Relaxed structures from a DFT study of Ta((CH3)3CNH)(NH) adsorbed on N-terminated ε-TaN(10-11)

They can include metastable forms and reference structures, such as a clean host or a free molecule. Learned potentials proposed many of the starting structures, and made any amorphous part.

A slab (C4H11N50Ta49), relaxed in rev-vdW-DF2 with the first 56 atoms held:
114
Lattice="10.7408 0 0 0 10.4199 0 0 0 27.5" pbc="T T F"
N 3.712 1.023 6
N 9.083 3.628 6
N 3.712 6.233 6
N 9.083 8.838 6
Ta 5.541 0 6.553
Ta 0.17 2.605 6.553
Ta 5.541 5.21 6.553
Ta 0.17 7.815 6.553
Ta 2.224 0 6.961
N 7.594 0.559 6.961
Ta 7.594 2.605 6.961
N 2.224 3.164 6.961
Ta 2.224 5.21 6.961
N 7.594 5.769 6.961
Ta 7.594 7.815 6.961
N 2.224 8.374 6.961
Ta 9.648 0 7.369
Ta 4.277 2.605 7.369
Ta 9.648 5.21 7.369
Ta 4.277 7.815 7.369
N 0.735 1.023 7.922
N 6.106 3.628 7.922
N 0.735 6.233 7.922
N 6.106 8.838 7.922
N 5.292 1.023 8.447
N 10.662 3.628 8.447
N 5.292 6.233 8.447
N 10.662 8.838 8.447
Ta 7.12 0 9
Ta 1.75 2.605 9
Ta 7.12 5.21 9
Ta 1.75 7.815 9
Ta 3.803 0 9.408
N 9.174 0.559 9.408
Ta 9.174 2.605 9.408
N 3.803 3.164 9.408
Ta 3.803 5.21 9.408
N 9.174 5.769 9.408
Ta 9.174 7.815 9.408
N 3.803 8.374 9.408
Ta 0.486 0 9.816
Ta 5.857 2.605 9.816
Ta 0.486 5.21 9.816
Ta 5.857 7.815 9.816
N 2.315 1.023 10.369
N 7.685 3.628 10.369
N 2.315 6.233 10.369
N 7.685 8.838 10.369
N 6.872 1.023 10.894
N 1.501 3.628 10.894
N 6.872 6.233 10.894
N 1.501 8.838 10.894
Ta 8.7 0 11.447
Ta 3.33 2.605 11.447
Ta 8.7 5.21 11.447
Ta 3.33 7.815 11.447
N 5.374 3.152 11.845
N 0.022 5.776 11.824
N 0.016 0.555 11.857
Ta 0.029 2.596 11.871
Ta 5.384 5.198 11.853
Ta 0.015 7.813 11.858
N 5.388 8.362 11.864
Ta 5.393 10.398 11.851
Ta 7.429 2.593 12.265
Ta 2.075 5.195 12.268
Ta 7.441 7.821 12.272
Ta 2.071 10.415 12.269
N 3.907 1.013 12.789
N 9.248 3.622 12.779
N 3.902 6.242 12.787
N 9.268 8.842 12.807
N 8.403 6.216 13.337
N 3.036 8.805 13.346
N 8.424 1.016 13.353
N 3.055 3.579 13.383
Ta 10.279 5.238 13.837
Ta 10.346 0.027 13.935
Ta 4.987 2.59 13.917
Ta 4.985 7.804 13.941
Ta 6.86 5.17 14.247
N 1.642 0.591 14.322
Ta 1.5 2.579 14.308
N 6.999 3.153 14.34
N 1.598 5.765 14.253
Ta 1.49 7.813 14.317
N 7.005 8.403 14.315
Ta 6.875 10.416 14.276
Ta 3.733 0.014 14.592
Ta 9.093 2.686 14.594
Ta 9.109 7.84 14.632
Ta 3.719 5.186 14.715
N 0.016 8.848 15.148
N 5.378 0.969 15.166
N 5.4 6.157 15.16
N 0.017 3.692 15.338
Ta 0.901 5.298 16.229
N 2.759 4.559 16.414
H 8.394 6.779 16.469
H 8.573 4.557 17.241
H 3.168 4.175 17.27
H 9.26 8.21 17.28
C 8.634 7.315 17.428
N 10.739 6.043 17.849
H 7.66 7.621 17.839
C 8.589 4.95 18.273
C 9.358 6.275 18.321
H 0.618 6.748 18.276
H 7.546 5.092 18.592
H 9.067 4.205 18.924
C 9.405 6.807 19.759
H 9.933 7.773 19.799
H 8.391 6.957 20.156
H 9.932 6.093 20.409

A slab (C4H11N50Ta49), relaxed in rev-vdW-DF2 with the first 56 atoms held:
114
Lattice="10.7408 0 0 0 10.4199 0 0 0 27.5" pbc="T T F"
N 3.712 1.023 6
N 9.083 3.628 6
N 3.712 6.233 6
N 9.083 8.838 6
Ta 5.541 0 6.553
Ta 0.17 2.605 6.553
Ta 5.541 5.21 6.553
Ta 0.17 7.815 6.553
Ta 2.224 0 6.961
N 7.594 0.559 6.961
Ta 7.594 2.605 6.961
N 2.224 3.164 6.961
Ta 2.224 5.21 6.961
N 7.594 5.769 6.961
Ta 7.594 7.815 6.961
N 2.224 8.374 6.961
Ta 9.648 0 7.369
Ta 4.277 2.605 7.369
Ta 9.648 5.21 7.369
Ta 4.277 7.815 7.369
N 0.735 1.023 7.922
N 6.106 3.628 7.922
N 0.735 6.233 7.922
N 6.106 8.838 7.922
N 5.292 1.023 8.447
N 10.662 3.628 8.447
N 5.292 6.233 8.447
N 10.662 8.838 8.447
Ta 7.12 0 9
Ta 1.75 2.605 9
Ta 7.12 5.21 9
Ta 1.75 7.815 9
Ta 3.803 0 9.408
N 9.174 0.559 9.408
Ta 9.174 2.605 9.408
N 3.803 3.164 9.408
Ta 3.803 5.21 9.408
N 9.174 5.769 9.408
Ta 9.174 7.815 9.408
N 3.803 8.374 9.408
Ta 0.486 0 9.816
Ta 5.857 2.605 9.816
Ta 0.486 5.21 9.816
Ta 5.857 7.815 9.816
N 2.315 1.023 10.369
N 7.685 3.628 10.369
N 2.315 6.233 10.369
N 7.685 8.838 10.369
N 6.872 1.023 10.894
N 1.501 3.628 10.894
N 6.872 6.233 10.894
N 1.501 8.838 10.894
Ta 8.7 0 11.447
Ta 3.33 2.605 11.447
Ta 8.7 5.21 11.447
Ta 3.33 7.815 11.447
Ta 5.384 5.202 11.842
N 0.017 5.779 11.818
Ta 5.389 10.409 11.849
N 0.014 0.56 11.863
Ta 0.015 2.603 11.866
N 5.378 3.163 11.855
Ta 0.013 7.813 11.854
N 5.388 8.368 11.861
Ta 2.067 0.003 12.264
Ta 7.438 2.599 12.258
Ta 2.071 5.197 12.263
Ta 7.455 7.831 12.277
N 3.898 1.02 12.789
N 9.262 3.628 12.807
N 3.915 6.227 12.795
N 9.268 8.85 12.814
N 8.406 6.212 13.322
N 3.046 8.818 13.337
N 8.419 0.99 13.356
N 3.016 3.579 13.358
Ta 4.956 2.626 13.92
Ta 10.343 5.233 13.872
Ta 4.995 7.821 13.948
Ta 10.367 10.414 13.936
N 1.634 0.634 14.316
Ta 1.413 2.649 14.309
N 6.961 3.159 14.262
N 1.643 5.78 14.303
Ta 1.513 7.794 14.259
N 6.995 8.428 14.3
Ta 6.835 10.418 14.253
Ta 6.933 5.169 14.373
Ta 3.713 0.032 14.591
Ta 3.743 5.235 14.6
Ta 9.027 2.574 14.652
Ta 9.112 7.724 14.715
N 0.035 8.774 15.146
N 5.352 0.981 15.168
N 5.383 6.175 15.175
N 10.674 3.718 15.312
Ta 9.165 4.95 16.365
N 8.472 6.798 16.441
H 7.34 2.937 16.646
N 8.365 2.96 16.723
H 7.639 7.092 16.97
H 8.983 0.3 17.224
H 0.091 2.007 17.491
H 7.326 0.668 17.773
C 8.395 0.817 17.997
C 8.737 2.309 18.026
C 10.236 2.499 18.272
H 10.519 3.572 18.286
H 8.613 0.354 18.973
H 6.849 2.893 18.954
C 7.93 3.005 19.133
H 8.159 4.085 19.17
H 10.516 2.082 19.25
H 8.162 2.577 20.119

A slab (C4H11N50Ta49), relaxed in rev-vdW-DF2 with the first 56 atoms held:
114
Lattice="10.7408 0 0 0 10.4199 0 0 0 27.5" pbc="T T F"
N 3.712 1.023 6
N 9.083 3.628 6
N 3.712 6.233 6
N 9.083 8.838 6
Ta 5.541 0 6.553
Ta 0.17 2.605 6.553
Ta 5.541 5.21 6.553
Ta 0.17 7.815 6.553
Ta 2.224 0 6.961
N 7.594 0.559 6.961
Ta 7.594 2.605 6.961
N 2.224 3.164 6.961
Ta 2.224 5.21 6.961
N 7.594 5.769 6.961
Ta 7.594 7.815 6.961
N 2.224 8.374 6.961
Ta 9.648 0 7.369
Ta 4.277 2.605 7.369
Ta 9.648 5.21 7.369
Ta 4.277 7.815 7.369
N 0.735 1.023 7.922
N 6.106 3.628 7.922
N 0.735 6.233 7.922
N 6.106 8.838 7.922
N 5.292 1.023 8.447
N 10.662 3.628 8.447
N 5.292 6.233 8.447
N 10.662 8.838 8.447
Ta 7.12 0 9
Ta 1.75 2.605 9
Ta 7.12 5.21 9
Ta 1.75 7.815 9
Ta 3.803 0 9.408
N 9.174 0.559 9.408
Ta 9.174 2.605 9.408
N 3.803 3.164 9.408
Ta 3.803 5.21 9.408
N 9.174 5.769 9.408
Ta 9.174 7.815 9.408
N 3.803 8.374 9.408
Ta 0.486 0 9.816
Ta 5.857 2.605 9.816
Ta 0.486 5.21 9.816
Ta 5.857 7.815 9.816
N 2.315 1.023 10.369
N 7.685 3.628 10.369
N 2.315 6.233 10.369
N 7.685 8.838 10.369
N 6.872 1.023 10.894
N 1.501 3.628 10.894
N 6.872 6.233 10.894
N 1.501 8.838 10.894
Ta 8.7 0 11.447
Ta 3.33 2.605 11.447
Ta 8.7 5.21 11.447
Ta 3.33 7.815 11.447
N 5.374 3.153 11.846
N 0.02 5.775 11.827
N 0.017 0.555 11.854
Ta 0.028 2.595 11.868
Ta 5.384 5.198 11.853
Ta 0.016 7.813 11.858
N 5.389 8.362 11.864
Ta 5.394 10.398 11.851
Ta 7.429 2.592 12.264
Ta 2.072 5.196 12.271
Ta 7.442 7.822 12.274
Ta 2.072 10.416 12.267
N 3.908 1.014 12.789
N 9.25 3.621 12.78
N 3.901 6.241 12.79
N 9.268 8.843 12.806
N 8.423 1.014 13.349
N 8.403 6.215 13.342
N 3.038 8.807 13.344
N 3.056 3.583 13.378
Ta 10.274 5.237 13.84
Ta 10.348 0.03 13.929
Ta 4.985 2.592 13.918
Ta 4.988 7.807 13.941
Ta 6.861 5.167 14.248
N 1.643 0.592 14.318
Ta 1.502 2.581 14.299
N 6.999 3.151 14.339
N 1.597 5.772 14.263
Ta 1.495 7.817 14.321
N 7.007 8.405 14.317
Ta 6.875 10.417 14.276
Ta 3.732 0.015 14.591
Ta 9.092 2.679 14.593
Ta 9.117 7.837 14.632
Ta 3.728 5.187 14.711
N 0.026 8.86 15.137
N 5.377 0.97 15.167
N 5.404 6.159 15.161
N 0.015 3.685 15.309
Ta 0.92 5.295 16.228
N 2.756 4.529 16.41
H 8.378 6.7 16.513
H 9.446 8.171 16.954
H 3.183 4.056 17.21
C 8.741 7.394 17.315
H 7.854 7.897 17.726
N 10.611 5.85 17.819
H 8.119 4.836 18.086
C 9.439 6.541 18.386
H 0.331 5.351 18.604
C 8.444 5.492 18.908
H 10.616 8.207 19.145
H 7.556 5.973 19.344
C 9.897 7.466 19.524
H 8.913 4.867 19.685
H 9.043 7.997 19.971
H 10.388 6.882 20.319

A slab (C4H11N50Ta49), relaxed in rev-vdW-DF2 with the first 56 atoms held:
114
Lattice="10.7408 0 0 0 10.4199 0 0 0 27.5" pbc="T T F"
N 3.712 1.023 6
N 9.083 3.628 6
N 3.712 6.233 6
N 9.083 8.838 6
Ta 5.541 0 6.553
Ta 0.17 2.605 6.553
Ta 5.541 5.21 6.553
Ta 0.17 7.815 6.553
Ta 2.224 0 6.961
N 7.594 0.559 6.961
Ta 7.594 2.605 6.961
N 2.224 3.164 6.961
Ta 2.224 5.21 6.961
N 7.594 5.769 6.961
Ta 7.594 7.815 6.961
N 2.224 8.374 6.961
Ta 9.648 0 7.369
Ta 4.277 2.605 7.369
Ta 9.648 5.21 7.369
Ta 4.277 7.815 7.369
N 0.735 1.023 7.922
N 6.106 3.628 7.922
N 0.735 6.233 7.922
N 6.106 8.838 7.922
N 5.292 1.023 8.447
N 10.662 3.628 8.447
N 5.292 6.233 8.447
N 10.662 8.838 8.447
Ta 7.12 0 9
Ta 1.75 2.605 9
Ta 7.12 5.21 9
Ta 1.75 7.815 9
Ta 3.803 0 9.408
N 9.174 0.559 9.408
Ta 9.174 2.605 9.408
N 3.803 3.164 9.408
Ta 3.803 5.21 9.408
N 9.174 5.769 9.408
Ta 9.174 7.815 9.408
N 3.803 8.374 9.408
Ta 0.486 0 9.816
Ta 5.857 2.605 9.816
Ta 0.486 5.21 9.816
Ta 5.857 7.815 9.816
N 2.315 1.023 10.369
N 7.685 3.628 10.369
N 2.315 6.233 10.369
N 7.685 8.838 10.369
N 6.872 1.023 10.894
N 1.501 3.628 10.894
N 6.872 6.233 10.894
N 1.501 8.838 10.894
Ta 8.7 0 11.447
Ta 3.33 2.605 11.447
Ta 8.7 5.21 11.447
Ta 3.33 7.815 11.447
N 0.017 0.569 11.817
Ta 5.389 5.199 11.849
Ta 5.384 10.412 11.842
Ta 0.013 2.604 11.854
N 5.388 3.159 11.861
N 0.014 5.77 11.863
Ta 0.015 7.813 11.866
N 5.378 8.373 11.855
Ta 7.455 2.621 12.277
Ta 2.067 5.213 12.264
Ta 7.438 7.809 12.258
Ta 2.071 10.407 12.263
N 3.914 1.017 12.795
N 9.268 3.64 12.814
N 3.898 6.23 12.789
N 9.262 8.838 12.807
N 8.406 1.002 13.322
N 3.046 3.608 13.336
N 8.419 6.2 13.356
N 3.016 8.789 13.358
Ta 10.343 0.023 13.872
Ta 4.995 2.611 13.948
Ta 10.367 5.204 13.936
Ta 4.956 7.836 13.92
N 1.643 0.57 14.303
Ta 1.513 2.584 14.259
N 6.995 3.218 14.3
Ta 6.835 5.208 14.254
N 1.634 5.845 14.316
Ta 1.413 7.859 14.309
N 6.961 8.37 14.262
Ta 6.933 10.379 14.373
Ta 3.743 0.025 14.6
Ta 3.713 5.242 14.591
Ta 9.112 2.515 14.716
Ta 9.026 7.784 14.653
N 0.036 3.564 15.146
N 5.383 0.965 15.175
N 5.351 6.19 15.167
N 10.673 8.928 15.312
N 8.476 1.59 16.443
Ta 9.165 10.161 16.364
H 7.337 8.154 16.646
N 8.363 8.173 16.724
H 7.644 1.884 16.974
H 8.919 5.504 17.229
H 0.07 7.169 17.47
H 7.275 5.915 17.791
C 8.349 6.037 18.006
C 8.73 7.52 18.027
C 10.235 7.673 18.259
H 10.544 8.738 18.273
H 8.563 5.571 18.981
H 6.865 8.156 18.968
C 7.95 8.239 19.138
H 10.514 7.243 19.233
H 8.208 9.312 19.173
H 8.178 7.806 20.124

A slab (C4H11N50Ta49), relaxed in rev-vdW-DF2 with the first 56 atoms held:
114
Lattice="10.7408 0 0 0 10.4199 0 0 0 27.5" pbc="T T F"
N 3.712 1.023 6
N 9.083 3.628 6
N 3.712 6.233 6
N 9.083 8.838 6
Ta 5.541 0 6.553
Ta 0.17 2.605 6.553
Ta 5.541 5.21 6.553
Ta 0.17 7.815 6.553
Ta 2.224 0 6.961
N 7.594 0.559 6.961
Ta 7.594 2.605 6.961
N 2.224 3.164 6.961
Ta 2.224 5.21 6.961
N 7.594 5.769 6.961
Ta 7.594 7.815 6.961
N 2.224 8.374 6.961
Ta 9.648 0 7.369
Ta 4.277 2.605 7.369
Ta 9.648 5.21 7.369
Ta 4.277 7.815 7.369
N 0.735 1.023 7.922
N 6.106 3.628 7.922
N 0.735 6.233 7.922
N 6.106 8.838 7.922
N 5.292 1.023 8.447
N 10.662 3.628 8.447
N 5.292 6.233 8.447
N 10.662 8.838 8.447
Ta 7.12 0 9
Ta 1.75 2.605 9
Ta 7.12 5.21 9
Ta 1.75 7.815 9
Ta 3.803 0 9.408
N 9.174 0.559 9.408
Ta 9.174 2.605 9.408
N 3.803 3.164 9.408
Ta 3.803 5.21 9.408
N 9.174 5.769 9.408
Ta 9.174 7.815 9.408
N 3.803 8.374 9.408
Ta 0.486 0 9.816
Ta 5.857 2.605 9.816
Ta 0.486 5.21 9.816
Ta 5.857 7.815 9.816
N 2.315 1.023 10.369
N 7.685 3.628 10.369
N 2.315 6.233 10.369
N 7.685 8.838 10.369
N 6.872 1.023 10.894
N 1.501 3.628 10.894
N 6.872 6.233 10.894
N 1.501 8.838 10.894
Ta 8.7 0 11.447
Ta 3.33 2.605 11.447
Ta 8.7 5.21 11.447
Ta 3.33 7.815 11.447
N 0.02 0.565 11.827
N 5.374 8.363 11.846
Ta 0.016 2.603 11.858
N 5.389 3.152 11.864
Ta 5.394 5.188 11.851
N 0.016 5.765 11.854
Ta 0.028 7.805 11.868
Ta 5.384 10.408 11.853
Ta 7.442 2.612 12.274
Ta 2.072 5.206 12.267
Ta 7.429 7.802 12.264
Ta 2.072 10.406 12.271
N 3.901 1.031 12.79
N 9.268 3.633 12.805
N 3.908 6.224 12.789
N 9.25 8.831 12.78
N 8.403 1.005 13.342
N 3.038 3.597 13.344
N 8.423 6.224 13.349
N 3.056 8.793 13.378
Ta 10.274 0.027 13.84
Ta 4.988 2.597 13.941
Ta 10.348 5.241 13.929
Ta 4.985 7.802 13.918
Ta 6.86 10.376 14.248
N 1.596 0.562 14.263
Ta 1.495 2.608 14.32
N 7.007 3.195 14.317
Ta 6.875 5.207 14.276
N 1.643 5.803 14.318
Ta 1.502 7.791 14.299
N 6.999 8.361 14.339
Ta 9.117 2.627 14.631
Ta 3.732 5.226 14.591
Ta 9.092 7.889 14.593
Ta 3.728 10.396 14.711
N 0.027 3.65 15.137
N 5.404 0.948 15.161
N 5.377 6.18 15.167
N 0.015 8.895 15.309
Ta 0.919 0.086 16.227
N 2.755 9.74 16.41
H 8.375 1.487 16.514
H 9.438 2.966 16.942
H 3.182 9.267 17.21
C 8.737 2.187 17.311
H 7.85 2.689 17.721
N 10.61 0.645 17.817
H 8.117 10.06 18.117
C 9.444 1.346 18.385
H 0.331 0.149 18.603
C 8.452 0.304 18.928
H 10.631 3.017 19.113
H 7.569 0.792 19.368
C 9.913 2.284 19.508
H 8.927 10.107 19.707
H 9.064 2.823 19.954
H 10.408 1.709 20.307
